Relaxed structures: Ni(111) on MoN(10−10) (δ-MoN structure)

The metal film is strained to fit the substrate, and the learned potential PET-MAD placed it. DFT then relaxed the substrate's upper half and the film's two nearest planes, with the rest of the film rigid.

The substrate's slab alone (48 Mo and 48 N atoms), relaxed in r2SCAN+rVV10:
96
Lattice="-5.7234 5.6299 0 -5.7234 -11.2597 0 0 0 27.6121" pbc="T T F"
N -7.148 -7.064 5.5
N -7.148 -1.434 5.5
N -1.424 -1.434 5.5
N -4.288 -7.074 5.59
N -7.145 -4.247 5.604
N -4.287 -1.444 5.59
N -7.145 1.383 5.604
N -1.422 1.383 5.604
N -4.287 4.186 5.59
Mo -8.536 -8.435 6.243
Mo -8.539 -5.682 6.24
Mo -5.752 -5.687 6.238
Mo -8.536 -2.805 6.243
Mo -2.812 -2.805 6.243
Mo -8.539 -0.052 6.24
Mo -5.752 -0.058 6.238
Mo -2.816 -0.052 6.24
Mo -5.752 5.572 6.238
Mo -5.762 -8.437 6.262
Mo -5.762 -2.807 6.262
Mo -5.762 2.823 6.262
N -10.011 -4.239 6.772
N -4.288 -4.239 6.772
N -4.288 1.391 6.772
N -8.572 -7.098 7.829
N -5.728 -7.012 7.83
N -8.572 -1.468 7.829
N -2.849 -1.468 7.829
N -5.728 -1.382 7.83
N -5.728 4.248 7.83
Mo -4.334 -8.477 8.55
Mo -9.959 -5.621 8.526
Mo -4.236 -5.621 8.526
Mo -4.334 -2.847 8.55
Mo -4.236 0.009 8.526
Mo -4.334 2.782 8.55
Mo -7.099 -8.467 8.59
Mo -7.216 -5.609 8.553
Mo -7.099 -2.838 8.59
Mo -7.216 0.021 8.553
Mo -1.493 0.021 8.553
Mo -7.099 2.792 8.59
N -5.723 -9.984 9.42
N -5.723 -4.354 9.42
N -8.585 -4.176 9.421
N -2.862 -4.176 9.421
N -5.723 1.276 9.42
N -2.862 1.454 9.421
N -10.007 -7.028 10.234
N -4.283 -7.028 10.234
N -4.283 -1.398 10.234
N -7.153 -7.021 10.27
N -7.152 -1.391 10.27
N -1.429 -1.391 10.27
Mo -5.707 -8.455 11.071
Mo -8.589 -8.425 11.131
Mo -5.711 -5.685 11.136
Mo -8.589 -2.795 11.131
Mo -5.707 -2.825 11.071
Mo -2.865 -2.795 11.131
Mo -5.711 -0.055 11.136
Mo -5.707 2.805 11.071
Mo -5.71 5.575 11.136
Mo -8.593 -5.657 11.153
Mo -8.593 -0.027 11.153
Mo -2.87 -0.027 11.153
N -7.143 -9.855 11.838
N -10.022 -4.221 11.845
N -7.143 -4.225 11.838
N -4.298 -4.221 11.845
N -7.143 1.405 11.838
N -4.298 1.409 11.845
N -8.582 -7.023 12.909
N -8.582 -1.394 12.909
N -2.858 -1.393 12.909
Mo -7.112 -8.466 13.41
Mo -4.326 -8.464 13.422
Mo -10.058 -5.587 13.437
Mo -7.109 -5.581 13.435
Mo -4.335 -5.587 13.437
Mo -7.112 -2.837 13.41
Mo -4.326 -2.834 13.422
Mo -7.109 0.049 13.435
Mo -4.335 0.043 13.437
Mo -1.386 0.049 13.435
Mo -7.112 2.793 13.41
Mo -4.326 2.796 13.422
N -5.721 -7.03 14.061
N -8.58 -4.181 14.082
N -2.857 -4.181 14.082
N -5.721 -1.4 14.061
N -2.857 1.449 14.082
N -5.721 4.23 14.061
N -5.721 -9.841 14.176
N -5.721 -4.211 14.176
N -5.721 1.419 14.176

The strained film alone (80 Ni atoms), relaxed in r2SCAN+rVV10:
80
Lattice="-5.7234 5.6299 0 -5.7234 -11.2597 0 0 0 27.6121" pbc="T T F"
Ni -5.209 -8.622 16.319
Ni -7.498 -8.06 16.319
Ni -5.781 -6.37 16.319
Ni -8.07 -5.808 16.319
Ni -10.36 -5.245 16.319
Ni -4.064 -4.682 16.319
Ni -6.353 -4.119 16.319
Ni -8.643 -3.556 16.319
Ni -2.347 -2.993 16.319
Ni -4.636 -2.43 16.319
Ni -6.926 -1.867 16.319
Ni -9.215 -1.304 16.319
Ni -2.919 -0.741 16.319
Ni -5.209 -0.178 16.319
Ni -7.498 0.385 16.319
Ni -1.202 0.948 16.319
Ni -3.492 1.511 16.319
Ni -5.781 2.074 16.319
Ni -4.064 3.763 16.319
Ni -6.353 4.326 16.319
Ni -5.634 -9.918 18.346
Ni -6.206 -7.666 18.346
Ni -8.495 -7.103 18.346
Ni -4.489 -5.977 18.346
Ni -6.778 -5.414 18.346
Ni -9.068 -4.851 18.346
Ni -2.772 -4.288 18.346
Ni -5.061 -3.725 18.346
Ni -7.351 -3.162 18.346
Ni -9.64 -2.599 18.346
Ni -3.344 -2.036 18.346
Ni -5.634 -1.473 18.346
Ni -7.923 -0.91 18.346
Ni -1.627 -0.347 18.346
Ni -3.917 0.216 18.346
Ni -6.206 0.779 18.346
Ni -2.2 1.905 18.346
Ni -4.489 2.468 18.346
Ni -6.778 3.03 18.346
Ni -5.061 4.72 18.346
Ni -6.625 -8.963 20.372
Ni -4.908 -7.274 20.372
Ni -7.197 -6.711 20.372
Ni -9.487 -6.148 20.372
Ni -3.191 -5.585 20.372
Ni -5.48 -5.022 20.372
Ni -7.77 -4.459 20.372
Ni -10.059 -3.896 20.372
Ni -3.763 -3.333 20.372
Ni -6.053 -2.77 20.372
Ni -8.342 -2.207 20.372
Ni -2.046 -1.644 20.372
Ni -4.335 -1.081 20.372
Ni -6.625 -0.518 20.372
Ni -0.329 0.045 20.372
Ni -2.619 0.608 20.372
Ni -4.908 1.17 20.372
Ni -7.197 1.733 20.372
Ni -3.191 2.86 20.372
Ni -5.48 3.422 20.372
Ni -5.29 -8.588 22.373
Ni -7.579 -8.025 22.373
Ni -3.572 -6.899 22.373
Ni -5.862 -6.336 22.373
Ni -8.151 -5.773 22.373
Ni -10.441 -5.21 22.373
Ni -4.145 -4.647 22.373
Ni -6.434 -4.084 22.373
Ni -8.724 -3.521 22.373
Ni -2.428 -2.958 22.373
Ni -4.717 -2.395 22.373
Ni -7.006 -1.832 22.373
Ni -0.711 -1.269 22.373
Ni -3 -0.706 22.373
Ni -5.29 -0.143 22.373
Ni -7.579 0.42 22.373
Ni -1.283 0.983 22.373
Ni -3.572 1.546 22.373
Ni -5.862 2.109 22.373
Ni -4.145 3.798 22.373
